Relaxed structures from a DFT study of the reaction O-H* + Ta(NMe2)5 → O-Ta(NMe2)4* + HNMe2 (first ligand exchange) on amorphous HfO2 with 6.7 OH per nm²

They can include metastable forms and reference structures, such as a clean host or a free molecule. Learned potentials proposed many of the starting structures, and made any amorphous part.

A slab (C8H37Hf28N4O63Ta), relaxed in r2SCAN+rVV10 with the first 49 atoms held:
141
Lattice="11.0452 0 0 -0.3012 10.8186 0 0 0 32.5" pbc="T T F"
H 3.936 6.808 6
O 4.147 7.473 6.655
H 0.503 1.544 7.021
H 2.618 3.776 7.005
O 1.034 0.885 7.479
O 1.971 3.436 7.627
H 6.892 8.544 7.691
O 1.544 9.102 7.869
O 9.528 8.735 8.066
Hf 3.057 7.979 8.209
H 4.377 10.627 8.22
O 2.018 6.307 8.3
O 4.565 9.685 8.312
O 6.901 8.257 8.61
Hf -0.088 9.996 8.559
O 10.165 4.413 8.75
Hf 2.333 1.742 8.914
O 4.261 1.958 8.916
Hf 1.026 4.792 8.981
H 6.879 6.044 8.958
O 9.872 0.572 9.287
O 6.962 5.309 9.578
O 7.571 2.533 9.751
Hf 8.725 8.243 9.782
O 1.72 0.124 9.932
Hf 5.617 9.168 10.042
O 1.548 3.061 10.13
Hf 8.717 4.309 10.109
O 3.958 7.954 10.117
Hf 5.618 2.347 10.356
O 9.403 6.454 10.389
O 10.53 9.066 10.431
O 5.564 0.263 10.567
Hf 8.797 1.012 10.78
O 7.66 9.826 10.836
O 0.983 5.385 10.872
O 5.046 4.194 10.951
O 6.887 7.56 10.973
O 9.74 2.813 11.216
Hf 6.206 5.764 11.69
O 1.466 8.172 11.661
Hf 0.733 10.249 11.7
Hf -0.152 6.857 11.828
Hf 0.517 3.438 11.92
O 7.726 4.499 11.956
O 4.279 2.079 12.061
O 6.846 1.814 12.203
Hf 3.387 7.977 12.179
O 5.192 9.052 12.168
O 9.979 0.178 12.254
O 1.006 1.496 12.362
O 4.185 6.132 12.354
O 10.279 5.044 12.584
O 2.788 10.196 12.556
Hf 5.141 0.3 12.651
Hf 7.382 8.692 12.747
Hf 4.031 3.949 12.833
O 9.404 8.11 12.829
O 2.055 4.043 13.147
O 6.776 6.871 13.448
O 6.726 10.465 13.469
Hf 7.475 3.146 13.573
O 5.805 4.322 13.618
O 0.458 9.916 13.736
O 0.414 6.864 13.911
Hf 10.786 1.067 13.993
O -0.057 3.162 14.205
O 8.866 1.757 14.285
O 3.016 8.12 14.256
O 4.493 0.043 14.549
Hf 10.27 5.158 14.565
O 3.816 2.743 14.76
O 8.299 4.74 14.807
Hf 10.182 8.618 14.766
Hf 2.281 10.107 14.766
H 5.712 5.03 14.936
O 7.863 8.722 14.927
O 6.549 1.908 15.004
Hf 7.872 0.175 15.134
O 1.524 1.223 15.11
Hf 1.886 3.317 15.104
O 3.25 5.222 15.139
Hf 7.494 6.631 15.321
Hf 1.94 6.8 15.378
O 9.583 10.514 15.38
O 9.519 6.846 15.616
O 0.761 5.044 15.821
O 5.836 5.494 15.844
O 0.986 8.629 15.869
Hf 4.872 1.529 16.005
O 3.405 0.031 16.71
O 6.536 0.104 16.749
Hf 4.205 4.806 16.946
O 2.396 3.58 17.199
H 9.199 3.61 17.208
H 5.992 10.094 17.175
O 4.993 3.023 17.292
O 2.813 6.533 17.279
H 2.745 0.248 17.376
O 7.219 7.158 17.372
H 1.665 4.16 17.457
H 9.308 5.361 17.549
H 7.048 4.307 17.584
H 7.909 7.809 17.553
H 4.82 8.397 17.912
C 9.038 4.389 17.962
H 2.867 7.116 18.037
N 7.635 4.388 18.417
O 5.114 5.673 18.535
H 7.708 2.275 18.649
H 9.831 8.151 18.69
H 9.69 4.183 18.808
C 4.828 8.817 18.92
H 4.944 9.907 18.853
C 7.372 3.163 19.196
H 8.327 8.969 19.208
H 6.305 3.068 19.367
Ta 6.631 6.41 19.369
H 3.83 8.65 19.362
C 9.108 8.269 19.518
N 5.875 8.227 19.725
H 10.43 6.043 19.856
N 8.536 6.999 19.927
H 7.903 3.225 20.147
H 9.659 8.742 20.343
H 4.698 4.339 20.451
C 9.572 6.187 20.53
H 9.189 5.205 20.81
H 6.212 10.006 20.801
C 6.044 8.935 20.977
N 6.303 5.524 21.131
C 5.246 4.547 21.367
H 9.967 6.664 21.441
H 6.899 8.542 21.526
H 5.154 8.842 21.618
H 5.66 3.606 21.754
H 4.542 4.926 22.12
H 7.737 6.565 22.266
C 6.973 5.803 22.39
H 7.443 4.896 22.797
H 6.248 6.153 23.138

A slab (C8H37Hf28N4O63Ta), relaxed in r2SCAN+rVV10 with the first 49 atoms held:
141
Lattice="11.0452 0 0 -0.3012 10.8186 0 0 0 32.5" pbc="T T F"
H 3.936 6.808 6
O 4.146 7.474 6.655
H 0.503 1.544 7.021
H 2.618 3.776 7.006
O 1.034 0.885 7.479
O 1.971 3.436 7.627
H 6.892 8.544 7.691
O 1.544 9.102 7.87
O 9.528 8.735 8.066
Hf 3.057 7.979 8.209
H 4.377 10.627 8.22
O 2.018 6.307 8.3
O 4.565 9.685 8.312
O 6.901 8.256 8.61
Hf -0.088 9.996 8.558
O 10.165 4.413 8.75
Hf 2.333 1.742 8.914
O 4.261 1.958 8.916
Hf 1.026 4.792 8.981
H 6.879 6.044 8.958
O 9.872 0.572 9.287
O 6.962 5.309 9.578
O 7.57 2.533 9.751
Hf 8.725 8.243 9.782
O 1.72 0.124 9.932
Hf 5.617 9.168 10.042
O 1.548 3.061 10.13
Hf 8.717 4.309 10.109
O 3.958 7.954 10.117
Hf 5.618 2.347 10.356
O 9.403 6.454 10.39
O 10.53 9.066 10.431
O 5.564 0.263 10.567
Hf 8.797 1.012 10.78
O 7.66 9.826 10.836
O 0.983 5.385 10.872
O 5.046 4.194 10.951
O 6.887 7.56 10.973
O 9.74 2.813 11.216
Hf 6.206 5.764 11.69
O 1.466 8.172 11.661
Hf 0.732 10.249 11.7
Hf -0.152 6.857 11.828
Hf 0.517 3.438 11.92
O 7.726 4.499 11.956
O 4.279 2.08 12.061
O 6.846 1.814 12.203
Hf 3.387 7.977 12.179
O 5.192 9.052 12.168
O 9.964 0.182 12.261
O 1.003 1.494 12.359
O 4.181 6.14 12.352
Hf 5.151 0.309 12.644
O 10.285 5.051 12.608
O 2.785 10.182 12.572
Hf 4.041 3.952 12.801
O 9.414 8.107 12.814
Hf 7.382 8.694 12.752
O 2.062 4.079 13.132
O 6.775 6.887 13.456
O 6.701 10.469 13.489
Hf 7.448 3.17 13.595
O 5.798 4.364 13.609
O 0.434 9.918 13.728
O 0.419 6.855 13.948
Hf 10.755 1.064 13.993
O -0.054 3.154 14.176
O 8.832 1.765 14.304
O 3.018 8.096 14.276
O 4.469 0.097 14.551
O 3.843 2.754 14.594
Hf 10.279 5.155 14.597
Hf 2.254 10.085 14.748
O 8.309 4.725 14.844
Hf 10.156 8.62 14.755
O 7.9 8.743 14.882
O 6.489 1.936 15.028
Hf 1.89 3.312 15.037
H 5.642 5.099 15.011
O 1.523 1.221 15.085
Hf 7.829 0.193 15.154
O 3.229 5.177 15.245
Hf 7.496 6.665 15.357
Hf 1.943 6.826 15.448
O 9.564 10.531 15.391
O 9.529 6.848 15.635
Hf 4.721 1.577 15.937
O 0.793 4.959 15.862
O 5.79 5.564 15.896
O 0.982 8.663 15.854
O 6.402 0.086 16.705
O 3.078 10.809 16.68
O 2.949 3.012 16.921
Hf 4.131 4.953 17.038
H 5.771 10.042 16.989
H 6.326 3.378 17.141
O 7.083 7.363 17.233
O 5.389 3.185 17.26
O 2.809 6.673 17.322
H 2.713 0.094 17.366
H 7.674 8.013 17.616
H 2.487 2.78 17.732
H 0.485 6.69 17.859
H 5.853 6.732 18.071
H -0.093 8.326 18.18
H 1.181 4.73 18.402
O 5.117 6.19 18.476
C 0.269 7.404 18.649
H 6.337 9.573 18.974
N 3.17 4.782 19.128
H 4.287 10.762 19.107
H 1.707 3.236 19.213
C 1.78 4.34 19.226
Ta 3.335 7.022 19.273
H 10.499 6.987 19.259
N 4.464 8.687 19.4
H 2.754 9.929 19.387
N 1.431 7.654 19.486
H 6.416 7.908 19.586
C 5.881 8.85 19.664
C 3.803 9.957 19.676
H 4 2.943 19.767
H 5.017 4.364 20.044
C 3.989 4.004 20.058
H 1.313 4.633 20.172
H 0.645 9.476 20.202
C 1.007 8.512 20.587
H 6.035 9.25 20.678
H 3.867 10.22 20.743
H 3.609 4.066 21.083
H 0.173 8.059 21.14
N 3.393 6.734 21.285
H 1.825 8.702 21.279
H 5.442 7.213 21.44
H 1.416 6.098 21.604
C 2.359 6.194 22.139
C 4.603 6.92 22.064
H 2.625 5.209 22.548
H 4.886 5.987 22.575
H 4.465 7.686 22.843
H 2.191 6.854 23.004

A slab (C8H37Hf28N4O63Ta), relaxed in r2SCAN+rVV10 with the first 49 atoms held:
141
Lattice="11.0452 0 0 -0.3012 10.8186 0 0 0 32.5" pbc="T T F"
H 3.936 6.808 6
O 4.147 7.473 6.655
H 0.503 1.544 7.021
H 2.618 3.776 7.005
O 1.034 0.885 7.479
O 1.971 3.436 7.627
H 6.892 8.544 7.691
O 1.544 9.102 7.869
O 9.528 8.735 8.066
Hf 3.057 7.979 8.209
H 4.377 10.627 8.22
O 2.018 6.307 8.3
O 4.565 9.685 8.312
O 6.901 8.257 8.61
Hf -0.088 9.996 8.559
O 10.165 4.413 8.75
Hf 2.333 1.742 8.914
O 4.261 1.958 8.916
Hf 1.026 4.792 8.981
H 6.879 6.044 8.958
O 9.872 0.572 9.287
O 6.962 5.309 9.578
O 7.571 2.533 9.751
Hf 8.725 8.243 9.782
O 1.72 0.124 9.932
Hf 5.617 9.168 10.042
O 1.548 3.061 10.13
Hf 8.717 4.309 10.109
O 3.958 7.954 10.117
Hf 5.618 2.347 10.356
O 9.403 6.454 10.389
O 10.53 9.066 10.431
O 5.564 0.263 10.567
Hf 8.797 1.012 10.78
O 7.66 9.826 10.836
O 0.983 5.385 10.872
O 5.046 4.194 10.951
O 6.887 7.56 10.973
O 9.74 2.813 11.216
Hf 6.206 5.764 11.69
O 1.466 8.172 11.661
Hf 0.733 10.249 11.7
Hf -0.152 6.857 11.828
Hf 0.517 3.438 11.92
O 7.726 4.499 11.956
O 4.279 2.079 12.061
O 6.846 1.814 12.203
Hf 3.387 7.977 12.179
O 5.192 9.052 12.168
O 9.949 0.17 12.265
O 0.979 1.476 12.338
O 4.167 6.116 12.325
Hf 5.17 0.305 12.648
O 10.288 5.039 12.584
O 2.79 10.187 12.562
Hf 4.026 4 12.769
O 9.406 8.096 12.812
Hf 7.376 8.676 12.759
O 2.084 3.885 13.153
O 6.75 6.871 13.467
O 6.705 10.447 13.493
Hf 7.47 3.133 13.598
O 5.778 4.277 13.59
O 0.443 9.904 13.726
O 0.415 6.853 13.903
Hf 10.772 1.063 13.981
O -0.076 3.152 14.202
O 3.021 8.108 14.249
O 8.852 1.741 14.305
O 4.467 0.069 14.555
Hf 10.24 5.142 14.567
O 8.284 4.714 14.814
Hf 10.157 8.598 14.755
Hf 2.247 10.085 14.752
H 5.709 5.009 14.855
O 7.906 8.73 14.893
O 6.504 1.867 14.978
O 3.197 5.209 15.004
O 1.542 1.225 15.069
Hf 1.86 3.315 15.142
Hf 7.892 0.14 15.158
O 3.889 2.851 15.224
Hf 7.485 6.65 15.406
Hf 1.93 6.788 15.362
O 9.609 10.511 15.382
O 9.523 6.826 15.602
O 0.748 5.025 15.817
O 5.805 5.429 15.781
O 0.995 8.626 15.849
Hf 4.929 1.344 16.064
O 3.033 10.801 16.705
O 6.609 0.081 16.783
Hf 4.183 4.674 16.797
O 2.359 3.562 17.232
O 2.897 6.415 17.201
H 2.661 0.233 17.345
O 7.152 7.216 17.296
H 7.779 4.969 17.531
H 4.99 8.116 17.498
H 6.348 10.186 17.529
O 5.04 2.812 17.566
H 1.681 4.143 17.596
H 10.336 0.014 17.776
H 9.506 4.602 17.752
H 3.106 6.915 17.994
H 0.437 8.952 18.061
H 5.767 6.036 18.215
H 4.211 9.516 18.243
H 5.585 3.017 18.329
C 8.565 4.844 18.272
H 8.692 0.002 18.434
O 5.096 5.374 18.437
C 4.908 8.691 18.42
C 9.415 10.486 18.611
N 9.482 9.035 18.729
N 6.224 9.19 18.814
H 8.297 3.966 18.879
H -0.135 7.499 18.883
Ta 7.907 7.879 18.933
C -0.183 8.587 18.886
N 8.713 6.019 19.108
H 4.477 8.044 19.202
H 10.076 0.146 19.533
H 5.735 0.172 19.585
H 0.233 8.958 19.835
C 6.051 10.14 19.909
H 10.456 5.208 19.962
H 7.01 10.537 20.247
C 9.498 5.649 20.276
H 6.148 6.42 20.704
H 5.556 9.683 20.777
H 8.985 4.893 20.889
H 9.717 6.51 20.904
N 7.653 7.879 20.924
C 6.646 7.003 21.486
H 9.091 9.298 21.478
C 8.332 8.657 21.93
H 5.873 7.566 22.029
H 7.091 6.29 22.197
H 7.633 9.298 22.489
H 8.831 8.008 22.668
